Tetragonal Zr4AlGe from first principles

This crystal was derived from Ta4AlSi (I422; itself a constructed crystal) by replacing Si by Ge, then replacing Ta by Zr.

How was it computed?
The geometry is from r2SCAN (our DFT code, 500 eV cutoff) under symmetry constraints. Values from the hybrid HSE06 (our DFT code), PBEsol (our DFT code) and the machine-learned potential PET-OMAD-S follow a separate relaxation.

Computing times, on virtual CPUs of a shared AMD EPYC server
Method | k-points | One run
r2SCAN (our DFT code) | 9×9×9 | 69 s on 1 CPU
PBEsol (our DFT code) | 9×9×9 | 43 s on 1 CPU
SCAN+rVV10 (VASP) | 9×9×9 | not given
r2SCAN+SOC (our DFT code) | 9×9×9 | 2.2 min on 1 CPU
HSE06 (our DFT code) | 7×7×7 | 64 s on 4 CPUs
PET-OMAD-S | n/a | under 1 s on 1 CPU
One run is the wall time to compute the 6-atom cell from scratch, at fixed geometry with those k-points, plus any analysis of its bands, orbitals and charges, which differs between methods.

HSE06 tends to make a metal's bands too wide and its moments too large, so a GGA is often nearer to measurement. The density of states is a broadened average over interpolated bands, and can be 20% or more from the value at the Fermi level itself.

Where are the atoms?
The crystal is tetragonal (I422). Its primitive cell in fractional coordinates:
a, b, c = 5.478, 5.478, 5.478 Å; α, β, γ = 104.1°, 104.1°, 120.84°
Al 0 0 0
Ge 0.5 0.5 0
Zr 0.9037 0.4037 0.8075
Zr 0.4037 0.5963 0.5
Zr 0.5963 0.0963 0.1925
Zr 0.0963 0.9037 0.5

What does the calculation predict?
Property | r2SCAN | HSE06 | PBEsol | PET-OMAD-S
Formation energy (eV/atom) | −0.613 | −0.628 | −0.583 | −0.568
Volume per atom (Å³) | 20.46 | 20.37 | 19.83 | 19.80
Bulk modulus (GPa) | n/a | 116 | 117 | 97
Density of states at E_F (states/eV per atom) | 0.69 | 0.56 | 0.75 | n/a
Shear modulus (GPa) | n/a | 79 | 70 | 52
Debye temperature from elasticity (K) | n/a | 426 | 402 | 346
Highest phonon at Γ (cm⁻¹) | 323 | 321 | 326 | 310

It has no band gap in r2SCAN, and the states at the Fermi level are mainly Zr d. It has none in HSE06 either.

What is known of its stability?
At 0 K, r2SCAN finds no imaginary vibration at the zone centre.